Relaxed structures: I41/amd ScPO4(110) on P42/mnm SnO2(101)

2 cells of ScPO4(110) on 2 of SnO2(101), with [001] along [10-1]; the film is strained by +2.4% and −1.1% in the plane and −0.7% along its normal. The learned potential PET-MAD placed the film on the substrate, for up to three pairs of terminations. DFT then relaxed up to 6 Å on each side of the interface, with the rest of the substrate held and the rest of the film rigid, and the same atoms of each slab alone.

The interface (120 O, 16 P, 16 Sc and 28 Sn atoms), relaxed in r2SCAN+rVV10:
180
Lattice="0 5.7317 0 -9.5039 0 0 0 0 50.4" pbc="T T F"
O -8.627 0.989 6.694
O -3.876 0.989 6.694
O -8.009 3.851 6.693
O -3.257 3.851 6.693
Sn -7.309 2.227 7.567
Sn -2.557 2.227 7.567
Sn -9.322 5.092 7.567
Sn -4.57 5.092 7.567
O -6.218 0.513 8.265
O -1.466 0.513 8.265
O -5.663 3.379 8.267
O -0.911 3.379 8.267
O -8.049 2.027 9.448
O -3.297 2.027 9.448
O -8.584 4.892 9.449
O -3.832 4.892 9.449
Sn -7.097 0.357 10.174
Sn -2.345 0.357 10.174
Sn -4.784 3.222 10.175
Sn -0.032 3.222 10.175
O -5.679 1.568 10.995
O -0.927 1.568 10.995
O -6.204 4.433 10.993
O -1.452 4.433 10.993
O -8.052 0.232 12.022
O -3.3 0.232 12.022
O -8.58 3.098 12.022
O -3.828 3.098 12.022
Sn -4.752 1.436 12.834
Sn 0 1.436 12.834
Sn -7.128 4.302 12.834
Sn -2.376 4.302 12.834
O -6.204 2.64 13.646
O -1.452 2.64 13.646
O -5.676 5.506 13.646
O -0.923 5.506 13.646
O -8.58 1.306 14.679
O -3.828 1.306 14.679
O -8.052 4.172 14.679
O -3.3 4.172 14.679
Sn -7.128 2.51 15.491
Sn -2.376 2.51 15.491
Sn -4.752 5.376 15.491
Sn 0 5.376 15.491
O -6.204 0.848 16.303
O -1.452 0.848 16.303
O -5.676 3.714 16.303
O -0.923 3.714 16.303
O -8.052 2.38 17.336
O -3.3 2.38 17.336
O -8.58 5.246 17.336
O -3.828 5.246 17.336
Sn -7.128 0.718 18.148
Sn -2.376 0.718 18.148
Sn -4.752 3.584 18.148
Sn 0 3.584 18.148
O -5.676 1.922 18.96
O -0.923 1.922 18.96
O -6.204 4.788 18.96
O -1.452 4.788 18.96
O -8.063 0.583 19.969
O -3.314 0.569 19.991
O -3.81 3.43 19.983
O -8.571 3.459 19.98
Sn -9.473 1.801 20.793
Sn -4.735 1.788 20.811
Sn -2.401 4.647 20.823
Sn -7.141 4.68 20.785
O -6.196 3.027 21.543
O -5.715 0.164 21.611
O -0.948 0.154 21.57
O -1.398 3.01 21.616
O -8.496 1.622 22.618
O -8.124 4.51 22.635
O -3.806 1.586 22.676
O -3.323 4.429 22.671
Sn -2.269 2.709 23.443
Sn -7.046 2.891 23.392
Sn -0.064 5.701 23.39
Sn -4.839 5.644 23.466
O -5.708 4.081 24.249
O -1.226 1.236 24.325
O -6.157 1.316 24.317
O -1.163 4.226 24.33
O -3.716 0.212 25.238
O -8.219 2.969 25.208
O -3.026 2.688 25.543
O -7.833 5.451 25.646
Sc -2.103 4.581 26.108
Sc -6.905 1.505 26.18
P -3.578 1.4 26.254
P -8.279 4.128 26.285
O -0.167 4.43 26.836
O -4.898 1.802 26.892
O -2.579 0.718 27.218
O -7.36 3.474 27.334
O -2.261 3.901 28.088
O -7.003 0.982 28.164
O -0.475 1.963 28.195
O -5.214 4.829 28.192
P -1.326 2.986 28.926
P -6.052 0.08 28.982
Sc -1.381 0.216 29.033
Sc -6.107 3.04 29.011
O -0.517 4.034 29.735
O -5.242 1.144 29.767
O -2.204 2.058 29.825
O -6.908 4.882 29.882
O -9.328 0.591 30.449
O -7.655 2.553 30.415
O -4.567 3.458 30.445
O -2.901 5.426 30.419
P -8.483 1.582 31.269
Sc -3.731 1.581 31.267
Sc -8.483 4.447 31.267
P -3.731 4.448 31.269
O -7.623 0.619 32.098
O -9.339 2.546 32.101
O -2.871 3.485 32.098
O -4.588 5.412 32.101
O -2.209 1.114 32.737
O -5.25 2.05 32.743
O -6.961 3.98 32.737
O -0.497 4.916 32.743
Sc -6.106 0.15 33.573
P -1.356 0.15 33.572
P -6.108 3.015 33.572
Sc -1.354 3.016 33.573
O -0.508 1.117 34.407
O -6.956 2.048 34.406
O -5.26 3.983 34.407
O -2.204 4.914 34.406
O -4.577 0.614 35.042
O -2.886 2.551 35.042
O -9.329 3.479 35.042
O -7.638 5.417 35.042
Sc -8.483 1.581 35.876
P -3.731 1.582 35.878
P -8.483 4.448 35.878
Sc -3.731 4.447 35.876
O -2.871 0.619 36.707
O -4.588 2.546 36.71
O -7.623 3.485 36.707
O -9.339 5.412 36.71
O -6.961 1.114 37.346
O -2.209 3.98 37.346
O -0.497 2.05 37.352
O -5.25 4.916 37.352
P -6.108 0.15 38.181
Sc -1.354 0.15 38.182
Sc -6.106 3.016 38.182
P -1.356 3.015 38.181
O -5.276 1.125 39.027
O -2.19 2.041 39.026
O -0.524 3.991 39.027
O -6.942 4.906 39.026
O -9.313 0.603 39.632
O -7.656 2.562 39.63
O -4.562 3.468 39.632
O -2.904 5.428 39.63
P -8.485 1.583 40.462
Sc -3.731 1.582 40.514
Sc -8.483 4.448 40.514
P -3.733 4.449 40.462
O -7.611 0.633 41.298
O -9.355 2.534 41.3
O -2.859 3.499 41.298
O -4.603 5.4 41.3
O -2.299 1.047 42.01
O -5.165 2.116 42.012
O -7.051 3.913 42.01
O -0.413 4.982 42.012
Sc -6.109 0.147 42.656
Sc -1.357 3.013 42.656
P -1.355 0.149 42.904
P -6.107 3.015 42.904
O -0.683 1.278 43.692
O -6.779 1.888 43.695
O -5.435 4.144 43.692
O -2.027 4.754 43.695

The strained slab of I41/amd ScPO4(110) alone (64 O, 16 P and 16 Sc atoms), relaxed in r2SCAN+rVV10:
96
Lattice="0 5.7317 0 -9.5039 0 0 0 0 32" pbc="T T F"
O -4.38 0.438 7.039
O -3.026 2.691 7.039
O -9.133 3.304 7.039
O -7.778 5.557 7.039
P -3.703 1.565 7.829
P -8.455 4.431 7.829
Sc -8.454 1.565 8.06
Sc -3.703 4.431 8.06
O -2.757 0.667 8.715
O -4.648 2.462 8.716
O -7.509 3.533 8.715
O -9.4 5.328 8.716
O -6.948 1.088 9.43
O -0.457 2.042 9.431
O -2.196 3.954 9.43
O -5.209 4.907 9.431
Sc -1.327 0.132 10.224
Sc -6.079 2.998 10.224
P -6.079 0.132 10.265
P -1.327 2.998 10.265
O -5.247 1.111 11.097
O -2.16 2.018 11.096
O -0.495 3.977 11.097
O -6.912 4.884 11.096
O -9.289 0.588 11.7
O -7.622 2.542 11.697
O -4.537 3.454 11.7
O -2.87 5.408 11.697
P -8.454 1.565 12.544
Sc -3.702 1.564 12.542
Sc -8.454 4.43 12.542
P -3.702 4.431 12.544
O -7.595 0.602 13.373
O -9.311 2.529 13.376
O -2.843 3.467 13.373
O -4.559 5.395 13.376
O -2.18 1.097 14.012
O -5.221 2.034 14.018
O -6.932 3.963 14.012
O -0.469 4.899 14.018
Sc -6.077 0.133 14.848
P -1.327 0.133 14.847
P -6.079 2.998 14.847
Sc -1.325 2.999 14.848
O -0.48 1.1 15.682
O -6.928 2.031 15.681
O -5.232 3.966 15.682
O -2.176 4.897 15.681
O -4.548 0.597 16.317
O -2.857 2.534 16.317
O -9.3 3.462 16.317
O -7.609 5.4 16.317
Sc -8.454 1.564 17.151
P -3.702 1.565 17.153
P -8.454 4.431 17.153
Sc -3.702 4.43 17.151
O -2.843 0.602 17.982
O -4.559 2.529 17.985
O -7.595 3.467 17.982
O -9.311 5.395 17.985
O -6.932 1.097 18.621
O -0.469 2.034 18.627
O -2.18 3.963 18.621
O -5.221 4.899 18.627
P -6.079 0.133 19.456
Sc -1.325 0.133 19.457
Sc -6.077 2.999 19.457
P -1.327 2.998 19.456
O -5.247 1.108 20.302
O -2.161 2.023 20.301
O -0.495 3.974 20.302
O -6.913 4.889 20.301
O -9.285 0.586 20.907
O -7.627 2.545 20.905
O -4.533 3.451 20.907
O -2.875 5.411 20.905
P -8.456 1.566 21.737
P -3.704 4.432 21.737
Sc -3.703 1.565 21.789
Sc -8.454 4.431 21.789
O -7.582 0.616 22.573
O -9.326 2.517 22.575
O -2.83 3.482 22.573
O -4.574 5.383 22.575
O -2.271 1.03 23.285
O -5.136 2.099 23.287
O -7.022 3.896 23.285
O -0.384 4.965 23.287
Sc -6.08 0.13 23.931
Sc -1.328 2.996 23.931
P -1.327 0.132 24.179
P -6.079 2.998 24.179
O -0.655 1.261 24.967
O -6.751 1.871 24.97
O -5.407 4.127 24.967
O -1.999 4.737 24.97
